Relaxed structures: Fm-3m TiC(100) on Pm-3m SrTiO3(100)

8 cells of TiC(100) on 5 of SrTiO3(100), with [010] along [012]; the film is strained by +0.9% and +0.9% in the plane and −0.2% along its normal. The learned potential PET-MAD placed the film on the substrate, for up to three pairs of terminations. DFT then relaxed up to 6 Å on each side of the interface, with the rest of the substrate held and the rest of the film rigid, and the same atoms of each slab alone.

The interface (48 C, 75 O, 25 Sr and 73 Ti atoms), relaxed in r2SCAN+rVV10:
221
Lattice="3.902 7.804 0 -7.804 3.902 0 0 0 44.8" pbc="T T F"
O -1.954 1.948 7.098
O -5.856 5.85 7.098
O -1.954 5.85 7.098
O 1.948 5.85 7.098
O -1.954 9.752 7.098
Sr -7.8 3.904 7.307
Sr -3.898 3.904 7.307
Sr 0.004 3.904 7.307
Sr -3.898 7.806 7.307
Sr 0.004 7.806 7.307
O -0.001 1.949 9.044
Ti -1.95 1.952 8.999
O -5.854 3.9 9.043
O -1.952 3.9 9.043
O 1.95 3.9 9.043
Ti -5.852 5.854 8.999
O -3.903 5.851 9.044
Ti -1.95 5.854 8.999
O -0.001 5.851 9.044
Ti 1.952 5.854 8.999
O -1.952 7.802 9.043
O 1.95 7.802 9.043
O -3.903 9.753 9.044
Ti -1.95 9.756 8.999
O -0.001 9.753 9.044
O -1.952 1.949 11.01
O -5.854 5.851 11.01
O -1.952 5.851 11.01
O 1.95 5.851 11.01
O -1.952 9.753 11.01
Sr -7.802 3.903 11.052
Sr -3.9 3.903 11.052
Sr 0.002 3.903 11.052
Sr -3.9 7.805 11.052
Sr 0.002 7.805 11.052
O -3.902 1.951 12.945
Ti -1.951 1.951 12.945
O 0 1.951 12.945
O -5.853 3.902 12.945
O -1.951 3.902 12.945
O 1.951 3.902 12.945
Ti -5.853 5.853 12.945
O -3.902 5.853 12.945
Ti -1.951 5.853 12.945
O 0 5.853 12.945
Ti 1.951 5.853 12.945
O -1.951 7.804 12.945
O 1.951 7.804 12.945
O -3.902 9.755 12.945
Ti -1.951 9.755 12.945
Sr 0 0 14.896
O -1.951 1.951 14.896
Sr -3.902 3.902 14.896
Sr 0 3.902 14.896
O -5.853 5.853 14.896
O -1.951 5.853 14.896
O 1.951 5.853 14.896
Sr -3.902 7.804 14.896
Sr 0 7.804 14.896
O -1.951 9.755 14.896
O -3.902 1.951 16.847
Ti -1.951 1.951 16.847
O 0 1.951 16.847
O -5.853 3.902 16.847
O -1.951 3.902 16.847
O 1.951 3.902 16.847
Ti -5.853 5.853 16.847
O -3.902 5.853 16.847
Ti -1.951 5.853 16.847
O 0 5.853 16.847
Ti 1.951 5.853 16.847
O -1.951 7.804 16.847
O 1.951 7.804 16.847
O -3.902 9.755 16.847
Ti -1.951 9.755 16.847
Sr 0 0 18.798
O -1.951 1.951 18.798
Sr -3.902 3.902 18.798
Sr 0 3.902 18.798
O -5.853 5.853 18.798
O -1.951 5.853 18.798
O 1.951 5.853 18.798
Sr -3.902 7.804 18.798
Sr 0 7.804 18.798
O -1.951 9.755 18.798
O -0.034 5.804 20.624
O 0.018 1.972 20.68
O -5.837 3.912 20.678
O -3.881 5.843 20.701
Ti -5.82 5.858 20.73
Ti 1.883 5.866 20.745
O -5.806 7.816 20.701
O -1.942 7.841 20.732
O 1.991 7.762 20.659
Ti -1.941 9.738 20.747
O -3.862 1.943 20.768
Ti -1.969 1.909 20.756
Ti -1.932 5.874 20.761
O -1.962 3.892 20.877
O -3.889 9.747 20.855
Sr -7.731 3.934 22.427
Sr 0.051 3.799 22.501
Sr -3.934 3.927 22.633
Sr -3.933 7.76 22.613
O -1.74 1.602 22.719
O 1.533 5.766 22.708
O -5.811 5.899 22.694
O -2.031 6.118 22.732
O -1.765 9.982 22.745
Sr -0.106 7.965 23.182
O -1.846 3.812 23.936
O -4.085 9.818 23.89
Ti -1.981 5.415 24.534
Ti 1.822 5.741 24.594
Ti -2.486 10.071 24.555
Ti -1.532 1.774 24.651
O 0.209 2.759 24.838
O -6.463 4.186 24.816
O -3.893 5.406 24.79
Ti -5.76 6.003 24.844
O -0.211 5.965 24.785
O 2.059 7.568 24.833
O -5.199 7.865 24.808
O -3.211 2.065 25.006
O -1.787 8.493 24.972
C -1.811 4.219 26.844
C -3.706 10.001 26.833
C -0.916 1.321 26.909
Ti 0.084 3.173 26.864
Ti -6.641 4.087 26.933
Ti -3.716 5.172 26.944
C 1.224 5.217 26.9
C -5.718 6.086 26.9
Ti -4.73 8.091 26.89
Ti -2.91 2.248 27.013
C -4.794 3.144 26.997
Ti -0.716 6.141 27.001
C -2.734 7.016 26.983
Ti 2.11 7.22 26.994
Ti -1.773 8.928 27.007
C 0.157 8.056 27.083
C 0.153 3.2 29.043
Ti -0.825 1.266 29.084
C -2.789 2.245 29.123
Ti -4.737 3.2 29.117
C -6.689 4.173 29.072
Ti -1.792 4.181 29.095
C -3.759 5.144 29.081
Ti 1.152 5.144 29.071
Ti -5.711 6.122 29.061
C -0.795 6.1 29.105
Ti -2.779 7.085 29.104
C 2.132 7.114 29.098
C -4.725 8.066 29.05
Ti 0.154 8.073 29.149
C -1.815 9.021 29.128
Ti -3.743 10.02 29.094
C -0.819 1.254 31.24
Ti 0.16 3.193 31.238
Ti -6.675 4.178 31.241
C -1.794 4.174 31.234
C 1.141 5.142 31.236
Ti -3.752 5.154 31.24
C -5.705 6.125 31.233
Ti -0.817 6.113 31.244
C -2.777 7.086 31.247
Ti 2.112 7.096 31.244
Ti -4.734 8.07 31.238
C -3.75 10.023 31.233
Ti -2.766 2.227 31.252
C -4.734 3.199 31.252
C 0.158 8.071 31.262
Ti -1.805 9.05 31.251
Ti -0.822 1.246 33.395
C -2.771 2.219 33.402
Ti -4.724 3.197 33.395
C 0.156 3.195 33.402
C -6.673 4.17 33.402
Ti -1.797 4.173 33.395
C -3.746 5.146 33.402
Ti 1.129 5.148 33.395
Ti -5.699 6.124 33.395
C -0.82 6.121 33.402
Ti -2.773 7.099 33.395
C 2.107 7.097 33.402
C -4.722 8.072 33.402
Ti 0.154 8.075 33.395
C -1.795 9.048 33.402
Ti -3.749 10.026 33.395
C -0.822 1.244 35.547
Ti -2.773 2.222 35.533
C -4.724 3.195 35.547
Ti 0.154 3.197 35.533
Ti -6.675 4.173 35.533
C -1.797 4.171 35.547
Ti -3.748 5.148 35.533
C 1.129 5.146 35.547
C -5.699 6.122 35.547
Ti -0.822 6.124 35.533
C -2.773 7.097 35.547
Ti 2.105 7.099 35.533
Ti -4.724 8.075 35.533
C 0.154 8.073 35.547
Ti -1.797 9.05 35.533
C -3.748 10.024 35.547
Ti -0.822 1.245 37.612
Ti -4.724 3.196 37.612
Ti -1.797 4.172 37.612
Ti 1.129 5.147 37.612
Ti -5.699 6.123 37.612
Ti -2.773 7.098 37.612
Ti 0.154 8.074 37.612
Ti -3.748 10.025 37.612
C -2.772 2.221 37.71
C 0.154 3.196 37.71
C -6.674 4.172 37.71
C -3.748 5.147 37.71
C -0.821 6.123 37.71
C 2.105 7.098 37.71
C -4.723 8.074 37.71
C -1.796 9.049 37.71

The strained slab of Fm-3m TiC(100) alone (48 C and 48 Ti atoms), relaxed in r2SCAN+rVV10:
96
Lattice="3.902 7.804 0 -7.804 3.902 0 0 0 24" pbc="T T F"
C -0.804 1.259 6.614
C -4.706 3.21 6.614
C -1.78 4.185 6.614
C 1.147 5.161 6.614
C -5.682 6.136 6.614
C -2.755 7.112 6.614
C 0.171 8.087 6.614
C -3.731 10.038 6.614
Ti -2.755 2.234 6.705
Ti 0.171 3.21 6.705
Ti -6.657 4.185 6.705
Ti -3.731 5.161 6.705
Ti -0.804 6.136 6.705
Ti 2.122 7.112 6.705
Ti -4.706 8.087 6.705
Ti -1.78 9.063 6.705
Ti -0.804 1.259 8.787
C -2.755 2.234 8.768
Ti -4.706 3.21 8.787
C 0.171 3.209 8.768
C -6.657 4.185 8.768
Ti -1.78 4.185 8.787
C -3.731 5.16 8.768
Ti 1.147 5.161 8.787
Ti -5.682 6.136 8.787
C -0.804 6.136 8.768
Ti -2.755 7.112 8.787
C 2.123 7.111 8.768
C -4.706 8.087 8.768
Ti 0.171 8.087 8.787
C -1.779 9.062 8.768
Ti -3.731 10.038 8.787
C -0.804 1.258 10.916
Ti -2.755 2.234 10.929
C -4.706 3.209 10.916
Ti 0.171 3.209 10.929
Ti -6.657 4.185 10.929
C -1.779 4.185 10.916
Ti -3.731 5.16 10.929
C 1.147 5.16 10.916
C -5.681 6.136 10.916
Ti -0.804 6.136 10.929
C -2.755 7.111 10.916
Ti 2.123 7.111 10.929
Ti -4.706 8.087 10.929
C 0.172 8.087 10.916
Ti -1.779 9.062 10.929
C -3.73 10.038 10.916
Ti -0.805 1.26 13.075
C -2.753 2.232 13.082
Ti -4.707 3.211 13.075
C 0.173 3.208 13.082
C -6.655 4.183 13.082
Ti -1.78 4.186 13.075
C -3.729 5.159 13.082
Ti 1.146 5.161 13.075
Ti -5.682 6.137 13.075
C -0.802 6.134 13.082
Ti -2.756 7.112 13.075
C 2.124 7.11 13.082
C -4.705 8.085 13.082
Ti 0.171 8.088 13.075
C -1.778 9.061 13.082
Ti -3.731 10.039 13.075
C -0.804 1.257 15.227
Ti -2.755 2.235 15.212
C -4.706 3.208 15.227
Ti 0.171 3.21 15.212
Ti -6.657 4.186 15.212
C -1.78 4.184 15.227
Ti -3.731 5.161 15.212
C 1.147 5.159 15.227
C -5.682 6.135 15.227
Ti -0.804 6.137 15.212
C -2.755 7.11 15.227
Ti 2.122 7.112 15.212
Ti -4.706 8.088 15.212
C 0.171 8.086 15.227
Ti -1.78 9.063 15.212
C -3.731 10.037 15.227
Ti -0.804 1.258 17.292
Ti -4.706 3.209 17.292
Ti -1.78 4.185 17.292
Ti 1.147 5.16 17.292
Ti -5.682 6.136 17.292
Ti -2.755 7.111 17.292
Ti 0.171 8.087 17.292
Ti -3.731 10.038 17.292
C -2.755 2.234 17.389
C 0.172 3.209 17.389
C -6.657 4.185 17.389
C -3.73 5.16 17.389
C -0.804 6.136 17.389
C 2.123 7.111 17.389
C -4.706 8.087 17.389
C -1.779 9.062 17.389

The interface (48 C, 75 O, 25 Sr and 73 Ti atoms), relaxed in r2SCAN+rVV10:
221
Lattice="3.902 7.804 0 -7.804 3.902 0 0 0 44.8" pbc="T T F"
O -3.856 1.979 6.878
O 0.046 1.979 6.878
O -5.815 3.936 6.872
O -1.913 3.936 6.872
O -3.856 5.881 6.878
O 0.046 5.881 6.878
O -5.815 7.838 6.872
O -1.913 7.838 6.872
O 1.989 7.838 6.872
O -3.856 9.783 6.878
Ti -2.012 1.905 6.966
Ti -5.914 5.807 6.966
Ti -2.012 5.807 6.966
Ti 1.89 5.807 6.966
Ti -2.012 9.709 6.966
Sr -3.937 3.886 8.706
Sr -0.035 3.886 8.706
Sr -3.937 7.788 8.706
Sr -0.035 7.788 8.706
Sr 3.867 7.788 8.706
O -1.932 1.957 8.806
O -5.834 5.859 8.806
O -1.932 5.859 8.806
O 1.97 5.859 8.806
O -1.932 9.761 8.806
Ti -1.994 1.948 10.774
O -3.88 1.952 10.757
O 0.022 1.952 10.757
O -5.825 3.902 10.757
O -1.923 3.902 10.757
Ti -5.896 5.85 10.774
Ti -1.994 5.85 10.774
Ti 1.908 5.85 10.774
O -3.88 5.854 10.757
O 0.022 5.854 10.757
O -5.825 7.804 10.757
O -1.923 7.804 10.757
O 1.979 7.804 10.757
O -3.88 9.755 10.757
Ti -1.994 9.752 10.774
Sr 0 0 12.696
O -1.951 1.951 12.696
Sr -3.902 3.902 12.696
Sr 0 3.902 12.696
O -5.853 5.853 12.696
O -1.951 5.853 12.696
O 1.951 5.853 12.696
Sr -3.902 7.804 12.696
Sr 0 7.804 12.696
O -1.951 9.755 12.696
O -3.902 1.951 14.647
Ti -1.951 1.951 14.647
O 0 1.951 14.647
O -5.853 3.902 14.647
O -1.951 3.902 14.647
O 1.951 3.902 14.647
Ti -5.853 5.853 14.647
O -3.902 5.853 14.647
Ti -1.951 5.853 14.647
O 0 5.853 14.647
Ti 1.951 5.853 14.647
O -1.951 7.804 14.647
O 1.951 7.804 14.647
O -3.902 9.755 14.647
Ti -1.951 9.755 14.647
Sr 0 0 16.598
O -1.951 1.951 16.598
Sr -3.902 3.902 16.598
Sr 0 3.902 16.598
O -5.853 5.853 16.598
O -1.951 5.853 16.598
O 1.951 5.853 16.598
Sr -3.902 7.804 16.598
Sr 0 7.804 16.598
O -1.951 9.755 16.598
O -3.902 1.951 18.549
Ti -1.951 1.951 18.549
O 0 1.951 18.549
O -5.853 3.902 18.549
O -1.951 3.902 18.549
O 1.951 3.902 18.549
Ti -5.853 5.853 18.549
O -3.902 5.853 18.549
Ti -1.951 5.853 18.549
O 0 5.853 18.549
Ti 1.951 5.853 18.549
O -1.951 7.804 18.549
O 1.951 7.804 18.549
O -3.902 9.755 18.549
Ti -1.951 9.755 18.549
O -1.955 1.945 20.499
Sr -3.941 3.944 20.464
Sr 0.041 3.943 20.463
O -5.888 5.848 20.484
O -1.952 5.817 20.489
O 1.946 5.899 20.483
Sr -3.901 7.802 20.476
Sr -0.045 7.765 20.464
O -1.906 9.757 20.488
Sr -3.86 11.662 20.463
Ti -1.946 1.947 22.311
O 1.959 3.926 22.408
O -3.926 5.861 22.433
O -3.879 9.751 22.436
O -3.849 1.927 22.509
O -0.039 1.96 22.479
O -5.846 3.908 22.48
O -1.965 3.851 22.489
Ti 1.959 5.846 22.519
Ti -5.847 5.863 22.52
Ti -1.964 5.858 22.534
O -0.004 5.857 22.475
O -1.957 7.78 22.455
O 1.97 7.845 22.5
Ti -1.957 9.742 22.535
Sr 0.014 0.075 24.249
Sr -3.891 3.83 24.249
Sr -0.066 3.898 24.246
Sr -3.942 7.803 24.26
Sr 0.079 7.793 24.252
O -2.041 5.737 24.38
O 2.009 5.91 24.367
O -5.941 5.969 24.375
O -1.862 9.709 24.373
O -1.872 1.929 24.891
Ti -1.837 1.921 26.776
C 0.149 0.886 27.112
C -3.792 2.941 27.114
C -0.788 3.89 27.103
C 1.061 7.755 27.122
C 2.106 4.801 27.246
C -4.697 5.825 27.235
Ti 1.16 2.864 27.271
Ti -5.721 3.861 27.334
Ti -2.763 4.895 27.279
Ti 0.147 5.821 27.331
C -1.812 6.838 27.251
Ti 3.044 6.753 27.309
Ti -0.883 8.766 27.316
C -2.831 9.711 27.264
Ti -3.759 7.772 27.43
Ti 0.098 0.956 29.344
Ti -3.722 2.885 29.347
C 1.097 2.871 29.342
Ti -0.848 3.826 29.338
C -2.768 4.828 29.345
C -1.813 1.92 29.354
C -5.715 3.87 29.362
Ti 2.072 4.84 29.403
Ti -4.741 5.802 29.399
C 0.141 5.816 29.361
Ti -1.796 6.79 29.406
C 3.044 6.811 29.357
C -3.764 7.767 29.416
Ti 1.125 7.811 29.352
C -0.821 8.765 29.36
Ti -2.788 9.737 29.412
C 0.134 0.94 31.504
Ti -1.812 1.919 31.511
C -3.76 2.896 31.504
Ti 1.103 2.887 31.519
Ti -5.714 3.869 31.518
C -0.834 3.864 31.503
Ti -2.783 4.832 31.52
C 2.083 4.841 31.512
C -4.739 5.812 31.51
Ti 0.139 5.817 31.518
C -1.806 6.793 31.512
Ti 3.06 6.805 31.522
Ti -3.765 7.768 31.534
C 1.112 7.774 31.505
Ti -0.826 8.75 31.523
C -2.788 9.727 31.514
Ti 0.138 0.942 33.667
C -1.811 1.915 33.674
Ti -3.764 2.893 33.667
C 1.115 2.891 33.674
C -5.713 3.866 33.674
Ti -0.838 3.869 33.667
C -2.787 4.842 33.674
Ti 2.089 4.844 33.667
Ti -4.74 5.82 33.667
C 0.14 5.817 33.674
Ti -1.813 6.795 33.667
C 3.066 6.793 33.674
C -3.762 7.768 33.674
Ti 1.113 7.771 33.667
C -0.836 8.744 33.674
Ti -2.789 9.722 33.667
C 0.138 0.94 35.819
Ti -1.813 1.917 35.804
C -3.764 2.891 35.819
Ti 1.113 2.893 35.804
Ti -5.715 3.869 35.804
C -0.838 3.866 35.819
Ti -2.789 4.844 35.804
C 2.089 4.842 35.819
C -4.739 5.817 35.819
Ti 0.138 5.819 35.804
C -1.813 6.793 35.819
Ti 3.064 6.795 35.804
Ti -3.764 7.771 35.804
C 1.113 7.768 35.819
Ti -0.838 8.746 35.804
C -2.788 9.719 35.819
Ti 0.138 0.941 37.884
Ti -3.764 2.892 37.884
Ti -0.838 3.867 37.884
Ti 2.089 4.843 37.884
Ti -4.74 5.818 37.884
Ti -1.813 6.794 37.884
Ti 1.113 7.769 37.884
Ti -2.789 9.72 37.884
C -1.812 1.917 37.981
C 1.114 2.892 37.981
C -5.714 3.868 37.981
C -2.788 4.843 37.981
C 0.139 5.818 37.981
C 3.065 6.794 37.981
C -3.763 7.769 37.981
C -0.837 8.745 37.981
